Relaxed structures: I41/amd BaCu2O2(001) on Pnma Sb2S3(100)

4 cells of BaCu2O2(001) on 3 of Sb2S3(100), with [010] along [001]; the film is strained by +1.1% and −1.5% in the plane and +0.4% along its normal. The learned potential PET-MAD placed the film on the substrate, for up to three pairs of terminations. DFT then relaxed up to 6 Å on each side of the interface, with the rest of the substrate held and the rest of the film rigid, and the same atoms of each slab alone.

The interface (32 Ba, 64 Cu, 64 O, 72 S and 48 Sb atoms), relaxed in r2SCAN+rVV10:
280
Lattice="0 11.2201 0 -11.5166 0 0 0 0 56" pbc="T T F"
S -10.566 2.081 7.094
S -6.727 2.081 7.094
S -2.888 2.081 7.094
Sb -8.645 0.428 7.784
Sb -4.806 0.428 7.784
Sb -0.967 0.428 7.784
S -8.645 4.945 7.835
S -4.807 4.945 7.835
S -0.968 4.945 7.835
S -10.561 9.772 8.911
S -6.722 9.772 8.911
S -2.883 9.772 8.911
Sb -10.565 3.829 9.022
Sb -6.726 3.829 9.022
Sb -2.887 3.829 9.022
Sb -8.642 7.598 9.771
Sb -4.803 7.598 9.771
Sb -0.964 7.598 9.771
S -8.642 1.307 10.054
S -4.803 1.307 10.054
S -0.964 1.307 10.054
S -10.562 6.249 10.806
S -6.724 6.249 10.806
S -2.885 6.249 10.806
Sb -10.568 10.801 11.147
Sb -6.729 10.801 11.147
Sb -2.89 10.801 11.147
S -8.643 9.023 11.822
S -4.805 9.023 11.822
S -0.966 9.023 11.822
S -10.557 3.47 12.825
S -6.718 3.47 12.825
S -2.879 3.47 12.825
Sb -8.637 5.224 13.477
Sb -4.799 5.224 13.477
Sb -0.96 5.224 13.477
S -8.637 0.681 13.748
S -4.799 0.681 13.748
S -0.96 0.681 13.748
S -10.557 6.979 14.597
S -6.718 6.979 14.597
S -2.879 6.979 14.597
Sb -10.557 1.948 14.842
Sb -6.718 1.948 14.842
Sb -2.879 1.948 14.842
Sb -8.637 9.272 15.498
Sb -4.799 9.272 15.498
Sb -0.96 9.272 15.498
S -8.637 4.241 15.742
S -4.799 4.241 15.742
S -0.96 4.241 15.742
S -10.557 10.539 16.591
S -6.718 10.539 16.591
S -2.879 10.539 16.591
Sb -10.557 5.997 16.863
Sb -6.718 5.997 16.863
Sb -2.879 5.997 16.863
S -8.637 7.751 17.515
S -4.799 7.751 17.515
S -0.96 7.751 17.515
S -10.557 2.14 18.546
S -6.718 2.14 18.546
S -2.879 2.14 18.546
Sb -8.637 0.387 19.198
Sb -4.799 0.387 19.198
Sb -0.96 0.387 19.198
S -8.637 4.929 19.47
S -4.799 4.929 19.47
S -0.96 4.929 19.47
S -10.557 9.851 20.319
S -6.718 9.851 20.319
S -2.879 9.851 20.319
Sb -10.557 3.662 20.563
Sb -6.718 3.662 20.563
Sb -2.879 3.662 20.563
Sb -8.637 7.558 21.219
Sb -4.799 7.558 21.219
Sb -0.96 7.558 21.219
S -8.637 1.369 21.464
S -4.799 1.369 21.464
S -0.96 1.369 21.464
S -10.557 6.291 22.313
S -6.718 6.291 22.313
S -2.879 6.291 22.313
Sb -10.557 10.834 22.584
Sb -6.718 10.834 22.584
Sb -2.879 10.834 22.584
S -8.637 9.08 23.237
S -4.799 9.08 23.237
S -0.96 9.08 23.237
S -2.913 3.481 24.343
S -10.593 3.575 24.301
S -6.708 3.58 24.309
Sb -8.735 5.258 24.91
Sb -4.822 5.222 25.028
S -4.788 0.752 25.128
S -8.664 0.865 25.083
Sb -1.008 5.241 25.058
S -0.948 0.719 25.246
S -10.635 6.933 26.094
S -6.702 7.052 26.075
Sb -6.706 1.94 26.283
Sb -2.881 1.936 26.318
S -2.785 7.212 26.328
Sb -10.557 1.986 26.381
Sb -4.755 9.114 26.634
Sb -1.103 9.25 26.824
Sb -8.848 9.361 26.754
S -0.977 4.236 27.29
S -8.634 4.325 27.28
S -4.851 4.326 27.318
S -6.768 10.563 27.509
S -2.909 10.561 27.911
S -10.151 11.005 28.142
Sb -6.743 6.008 28.308
Sb -10.606 6.007 28.379
S -8.713 7.835 28.758
S -4.959 8.02 28.949
Sb -2.951 6.446 29.001
S -0.88 7.943 29.166
Cu -0.393 10.3 29.213
Cu -6.334 10.492 29.525
Ba -8.78 3.557 30.843
Cu -0.529 1.201 30.909
Ba -3.271 3.388 30.857
Cu -6.101 1.273 31
O -6.159 3.105 31.047
O -0.676 3.012 31.059
O -3.172 6.695 31.106
Ba -3.248 9.821 31.088
Ba -9.171 9.88 31.114
O -0.488 10.536 31.075
O -8.983 6.186 31.284
O -6.033 10.577 31.271
O -9.043 1.124 31.584
O -3.307 1.035 31.656
Cu -4.631 6.698 32.236
Cu -7.56 6.559 32.322
Cu -1.766 6.692 32.289
Cu -10.371 6.562 32.365
Cu -10.372 1.133 32.815
Cu -7.756 1.107 32.877
Cu -1.975 1.084 32.907
Cu -4.579 1.068 32.966
O -6.057 6.746 33.36
O -0.349 6.757 33.417
Ba -6.097 3.901 33.541
Ba -0.345 3.888 33.46
Ba -6.174 9.456 33.623
Ba -0.394 9.479 33.625
O -8.97 3.865 33.675
O -3.225 3.887 33.652
O -3.261 9.447 33.703
O -9.05 9.456 33.7
O -6.193 1.099 33.796
O -0.383 1.055 33.78
Cu -8.996 2.447 34.848
Cu -3.235 2.457 34.84
Cu -8.989 5.263 34.864
Cu -3.227 5.271 34.856
Cu -9.021 8.065 34.89
Cu -3.25 8.065 34.893
Cu -9.021 10.898 34.851
Cu -3.259 10.887 34.861
O -8.999 1.056 36.065
O -3.241 1.056 36.065
O -8.999 6.666 36.065
O -3.241 6.666 36.065
Ba -6.12 1.056 36.152
Ba -0.361 1.056 36.152
Ba -6.12 6.666 36.152
Ba -0.361 6.666 36.152
O -6.12 3.86 36.273
O -0.361 3.86 36.273
O -6.12 9.47 36.273
O -0.361 9.47 36.273
Cu -10.439 3.861 37.41
Cu -7.56 3.861 37.409
Cu -4.681 3.861 37.41
Cu -1.801 3.861 37.409
Cu -10.439 9.471 37.41
Cu -7.56 9.471 37.409
Cu -4.681 9.471 37.41
Cu -1.801 9.471 37.409
O -8.999 3.861 38.546
O -3.241 3.861 38.546
O -8.999 9.471 38.546
O -3.241 9.471 38.546
Ba -8.999 1.056 38.666
Ba -3.24 1.056 38.666
Ba -8.999 6.666 38.666
Ba -3.24 6.666 38.666
O -6.12 1.056 38.753
O -0.361 1.056 38.753
O -6.12 6.666 38.753
O -0.361 6.666 38.753
Cu -6.12 2.458 39.925
Cu -0.361 2.458 39.925
Cu -6.12 5.263 39.924
Cu -0.361 5.263 39.924
Cu -6.12 8.068 39.925
Cu -0.361 8.068 39.925
Cu -6.12 10.873 39.924
Cu -0.361 10.873 39.924
O -6.12 3.861 41.096
O -0.362 3.861 41.096
O -6.12 9.471 41.096
O -0.362 9.471 41.096
Ba -8.999 3.861 41.183
Ba -3.24 3.861 41.183
Ba -8.999 9.471 41.183
Ba -3.24 9.471 41.183
O -8.999 1.055 41.304
O -3.24 1.055 41.304
O -8.999 6.665 41.304
O -3.24 6.665 41.304
Cu -10.439 1.056 42.44
Cu -7.56 1.056 42.441
Cu -4.681 1.056 42.44
Cu -1.801 1.056 42.441
Cu -10.439 6.666 42.44
Cu -7.56 6.666 42.441
Cu -4.681 6.666 42.44
Cu -1.801 6.666 42.441
O -6.12 1.056 43.576
O -0.362 1.056 43.576
O -6.12 6.666 43.576
O -0.362 6.666 43.576
Ba -6.12 3.861 43.697
Ba -0.361 3.861 43.697
Ba -6.12 9.471 43.697
Ba -0.361 9.471 43.697
O -8.999 3.861 43.784
O -3.241 3.861 43.784
O -8.999 9.471 43.784
O -3.241 9.471 43.784
Cu -8.991 2.477 45.008
Cu -3.233 2.477 45.008
Cu -8.99 5.246 44.999
Cu -3.232 5.246 44.999
Cu -8.991 8.087 45.008
Cu -3.233 8.087 45.008
Cu -8.99 10.856 44.999
Cu -3.232 10.856 44.999
O -8.994 1.051 46.176
Ba -6.101 1.054 46.247
O -3.236 1.051 46.176
Ba -0.343 1.054 46.247
O -6.081 3.781 46.211
O -0.323 3.781 46.211
O -8.994 6.661 46.176
Ba -6.101 6.664 46.247
O -3.236 6.661 46.176
Ba -0.343 6.664 46.247
O -6.081 9.392 46.211
O -0.323 9.392 46.211
Cu -10.331 3.821 47.251
Cu -7.598 3.825 47.252
Cu -4.572 3.821 47.251
Cu -1.84 3.825 47.252
Cu -10.331 9.431 47.251
Cu -7.598 9.436 47.252
Cu -4.572 9.431 47.251
Cu -1.84 9.436 47.252
O -8.973 3.822 48.439
O -3.215 3.822 48.439
O -8.973 9.432 48.439
O -3.215 9.432 48.439
O -6.412 1.008 48.838
O -0.654 1.008 48.838
Cu -6.036 4.856 48.809
Cu -0.278 4.856 48.809
O -6.412 6.618 48.838
O -0.654 6.618 48.838
Cu -6.036 10.466 48.809
Cu -0.278 10.466 48.809
Ba -8.924 1.105 48.896
Ba -3.166 1.105 48.896
Ba -8.924 6.715 48.896
Ba -3.166 6.715 48.896

The strained slab of I41/amd BaCu2O2(001) alone (32 Ba, 64 Cu and 64 O atoms), relaxed in r2SCAN+rVV10:
160
Lattice="0 11.2201 0 -11.5166 0 0 0 0 32" pbc="T T F"
Cu -6.063 2.058 7.097
Cu -0.304 2.059 7.098
O -6.324 3.826 7.07
O -0.567 3.826 7.071
Ba -8.931 3.915 7.067
Ba -3.173 3.915 7.067
Cu -6.066 7.67 7.099
Cu -0.308 7.669 7.099
O -6.327 9.438 7.07
O -0.568 9.437 7.07
Ba -8.934 9.525 7.067
Ba -3.174 9.525 7.067
O -8.979 1.015 7.483
O -3.22 1.015 7.484
O -8.981 6.625 7.484
O -3.223 6.626 7.484
Cu -10.356 1.018 8.644
Cu -4.598 1.018 8.645
Cu -10.359 6.628 8.644
Cu -4.6 6.629 8.644
Cu -7.596 1.022 8.66
Cu -1.837 1.022 8.66
Cu -7.598 6.632 8.66
Cu -1.84 6.632 8.661
O -6.087 0.988 9.703
O -0.328 0.988 9.704
Ba -6.096 3.869 9.695
Ba -0.338 3.869 9.695
O -6.089 6.598 9.703
O -0.331 6.599 9.703
Ba -6.098 9.479 9.695
Ba -0.339 9.479 9.696
O -8.977 3.862 9.755
O -3.219 3.862 9.755
O -8.978 9.473 9.755
O -3.22 9.473 9.755
Cu -8.985 2.448 10.932
Cu -3.226 2.448 10.932
Cu -8.985 5.281 10.932
Cu -3.227 5.281 10.932
Cu -8.985 8.058 10.932
Cu -3.227 8.058 10.932
Cu -8.985 10.891 10.932
Cu -3.227 10.891 10.932
O -8.998 1.061 12.142
O -3.239 1.061 12.142
O -8.998 6.671 12.142
O -3.239 6.671 12.142
Ba -6.118 1.061 12.229
Ba -0.36 1.061 12.229
Ba -6.118 6.671 12.229
Ba -0.36 6.671 12.229
O -6.118 3.866 12.349
O -0.36 3.866 12.349
O -6.118 9.476 12.349
O -0.36 9.476 12.349
Cu -10.437 3.866 13.486
Cu -7.558 3.866 13.485
Cu -4.679 3.866 13.486
Cu -1.8 3.866 13.485
Cu -10.437 9.476 13.486
Cu -7.558 9.476 13.485
Cu -4.679 9.476 13.486
Cu -1.8 9.476 13.485
O -8.997 3.866 14.622
O -3.239 3.866 14.622
O -8.997 9.476 14.622
O -3.239 9.476 14.622
Ba -8.997 1.061 14.742
Ba -3.239 1.061 14.742
Ba -8.997 6.671 14.742
Ba -3.239 6.671 14.742
O -6.118 1.061 14.829
O -0.36 1.061 14.829
O -6.118 6.671 14.829
O -0.36 6.671 14.829
Cu -6.118 2.463 16.001
Cu -0.36 2.463 16.001
Cu -6.118 5.268 16
Cu -0.36 5.268 16
Cu -6.118 8.073 16.001
Cu -0.36 8.073 16.001
Cu -6.118 10.878 16
Cu -0.36 10.878 16
O -6.118 3.866 17.172
O -0.36 3.866 17.172
O -6.118 9.476 17.172
O -0.36 9.476 17.172
Ba -8.997 3.866 17.259
Ba -3.239 3.866 17.259
Ba -8.997 9.476 17.259
Ba -3.239 9.476 17.259
O -8.997 1.061 17.38
O -3.239 1.061 17.38
O -8.997 6.671 17.38
O -3.239 6.671 17.38
Cu -10.437 1.061 18.516
Cu -7.558 1.061 18.517
Cu -4.679 1.061 18.516
Cu -1.8 1.061 18.517
Cu -10.437 6.671 18.516
Cu -7.558 6.671 18.517
Cu -4.679 6.671 18.516
Cu -1.8 6.671 18.517
O -6.118 1.061 19.653
O -0.36 1.061 19.653
O -6.118 6.671 19.653
O -0.36 6.671 19.653
Ba -6.118 3.866 19.773
Ba -0.36 3.866 19.773
Ba -6.118 9.476 19.773
Ba -0.36 9.476 19.773
O -8.997 3.866 19.86
O -3.239 3.866 19.86
O -8.997 9.476 19.86
O -3.239 9.476 19.86
Cu -8.989 2.482 21.084
Cu -3.231 2.482 21.084
Cu -8.989 5.251 21.075
Cu -3.23 5.251 21.075
Cu -8.989 8.093 21.084
Cu -3.231 8.093 21.084
Cu -8.989 10.861 21.075
Cu -3.23 10.861 21.075
O -8.992 1.056 22.253
Ba -6.1 1.059 22.323
O -3.234 1.056 22.253
Ba -0.342 1.059 22.323
O -6.079 3.787 22.288
O -0.321 3.787 22.288
O -8.992 6.667 22.253
Ba -6.1 6.67 22.323
O -3.234 6.667 22.253
Ba -0.342 6.67 22.323
O -6.079 9.397 22.288
O -0.321 9.397 22.288
Cu -10.329 3.826 23.328
Cu -7.597 3.831 23.328
Cu -4.571 3.826 23.328
Cu -1.838 3.831 23.328
Cu -10.329 9.437 23.328
Cu -7.597 9.441 23.328
Cu -4.571 9.437 23.328
Cu -1.838 9.441 23.328
O -8.972 3.828 24.515
O -3.214 3.828 24.515
O -8.972 9.438 24.515
O -3.214 9.438 24.515
O -6.411 1.013 24.914
O -0.652 1.013 24.914
Cu -6.035 4.861 24.885
Cu -0.277 4.861 24.885
O -6.411 6.623 24.914
O -0.652 6.623 24.914
Cu -6.035 10.471 24.885
Cu -0.277 10.471 24.885
Ba -8.923 1.111 24.972
Ba -3.164 1.111 24.972
Ba -8.923 6.721 24.972
Ba -3.164 6.721 24.972
